Relaxed surfaces of NaGeN (P63mc)

Miller indices refer to the conventional cell with roughly a = 3.1 Å, c = 10.1 Å. A slab's termination, or an adsorbate's site, needn't be the most stable one. Unless it was free, the lattice is the bulk crystal's, which may come from another functional.

A (0001) slab (4 Ge, 4 N and 4 Na atoms), relaxed in r2SCAN with the first 4 atoms held:
12
Lattice="3.0647 0 0 0 5.3082 0 0 0 25.347" pbc="T T F"
Na 0 0 12.674
Na 1.532 2.654 12.674
N 1.532 0.885 14.371
N 0 3.539 14.371
Na 0 0.056 7.665
N 0 1.756 9.221
N 1.532 4.454 9.161
Ge 0 3.528 10.016
Ge 1.532 0.903 10.122
Ge 0 1.771 15.265
Ge 1.532 4.423 15.32
Na 1.532 2.596 17.614

A (0001) slab (2 Ge, 2 N and 2 Na atoms), relaxed in r2SCAN with the first 3 atoms held:
6
Lattice="3.0647 0 0 -1.5323 2.6541 0 0 0 22.707" pbc="T T F"
N 0 1.769 9.107
Ge 1.532 0.885 10.033
Na 0 0 12.674
Na 0 0 7.437
N 1.532 0.885 14.321
Ge 0 1.769 15.277

A (11-23) slab (16 Ge, 16 N and 16 Na atoms), relaxed in r2SCAN with the first 18 atoms held:
48
Lattice="5.3082 0 0 2.6541 11.487 0 0 0 25.7228" pbc="T T F"
Na 2.654 2.88 10.944
N 6.193 10.485 10.921
Ge 4.423 11.334 11.291
N 4.423 4.435 11.623
Na 5.308 8.317 11.646
Ge 6.193 5.284 11.994
Na 5.308 2.266 12.348
N 3.539 9.872 12.325
Ge 7.078 10.721 12.696
N 1.769 3.822 13.027
Na 2.654 7.703 13.05
Ge 3.539 4.671 13.398
N 6.193 9.259 13.729
Na 2.654 1.653 13.752
Ge 4.423 10.108 14.1
N 4.423 3.209 14.431
Na 5.308 7.09 14.454
Ge 6.193 4.057 14.802
Na 4.723 0.491 6.355
Na 6.147 8.852 7.414
Ge 3.707 6.945 7.525
N 1.932 6.793 7.734
Na 2.491 4.468 7.937
Ge 4.338 11.307 7.921
N 6.132 11.254 8.043
N 4.472 5.641 8.789
Ge 6.194 6.518 9.299
Na 5.222 3.522 9.552
N 3.49 11.153 9.552
Ge 4.278 0.329 9.692
Na 2.645 8.978 10.13
N 1.774 4.957 10.183
Ge 3.519 5.859 10.563
Na 5.341 0.968 15.08
N 3.523 8.674 15.107
Ge 7.079 9.516 15.508
N 1.776 2.613 15.917
Na 2.788 6.321 15.853
Ge 3.603 3.316 16.299
Na 2.665 0.376 16.568
N 6.127 8.18 16.577
Ge 4.329 8.907 16.948
N 4.485 1.766 17.058
Ge 0.679 2.722 17.566
N 3.419 7.571 17.9
Na 7.73 11.087 18.046
Ge 6.956 7.431 18.142
Na 4.59 5.647 18.456

A (10-13) slab (20 Ge, 20 N and 20 Na atoms), relaxed in r2SCAN with the first 22 atoms held:
60
Lattice="6.1293 0 0 1.5323 13.1991 0 0 0 25.4039" pbc="T T F"
Ge 1.532 6.733 11.462
Ge 4.597 6.733 11.462
Na 1.532 9.906 11.644
Na 4.597 9.906 11.644
Ge 1.532 13.066 11.815
Ge 4.597 13.066 11.815
N 3.065 11.793 11.962
N 6.129 11.793 11.962
N 1.532 4.927 12.315
N 4.597 4.927 12.315
Na 1.532 2.506 12.702
Na 4.597 2.506 12.702
Ge 3.065 5.132 13.579
Ge 6.129 5.132 13.579
Na 3.065 8.305 13.76
Na 6.129 8.305 13.76
Ge 3.065 11.465 13.932
Ge 6.129 11.465 13.932
N 1.532 10.192 14.079
N 4.597 10.192 14.079
N 3.065 3.326 14.431
N 6.129 3.326 14.431
Ge 3.062 2.633 6.918
Na 6.117 0.355 7.312
Ge 6.127 3.239 7.778
N 1.52 2.059 7.884
N 4.602 2.064 7.888
Na 1.459 5.783 8.196
Na 4.665 5.784 8.192
Ge 6.126 8.141 8.864
N 1.515 9.268 9.344
Ge 3.063 8.384 9.426
N 4.612 9.265 9.355
Na 6.102 11.4 9.506
Na 3.097 11.475 9.487
N 3.066 0.166 9.822
N 6.129 0.2 9.79
Ge 1.563 1.453 9.764
Ge 4.566 1.45 9.766
N 3.064 6.587 10.033
N 6.129 6.556 10.255
Na 3.065 4.096 10.595
Na 6.129 4.134 10.658
Na 6.122 0.788 14.718
Na 3.087 0.753 14.928
Ge 1.531 3.558 15.697
Ge 4.595 3.577 15.693
Ge 4.602 9.582 16.022
Na 1.524 6.702 16.101
Na 4.615 6.682 16.108
N 3.063 8.506 16.094
N 6.138 8.511 16.094
Ge 1.535 9.654 16.067
N 1.499 1.803 16.594
N 4.611 1.839 16.598
Na 3.106 11.878 17.135
Ge 6.106 1.188 17.516
Na 6.128 11.636 17.643
Ge 3.062 1.38 17.803
Na 3.058 4.224 18.271

A (0001) slab (6 Ge, 6 N and 6 Na atoms), relaxed in r2SCAN with the first 6 atoms held:
18
Lattice="5.3082 0 0 2.6541 4.597 0 0 0 25.347" pbc="T T F"
Na 0 0 12.674
Na 2.654 1.532 12.674
Na 5.308 3.065 12.674
N 3.539 0 14.371
N 0.885 1.532 14.371
N 3.539 3.065 14.371
Na 0 0 7.57
Na 2.654 1.532 7.57
N 1.761 0.014 9.111
N 4.415 1.518 9.111
N 1.786 3.065 9.111
Ge 6.18 1.554 10.024
Ge 3.564 3.065 10.024
Ge 6.18 4.575 10.024
Ge 1.763 0.011 15.306
Ge 4.417 1.521 15.306
Ge 1.783 3.065 15.306
Na 5.308 3.065 17.591
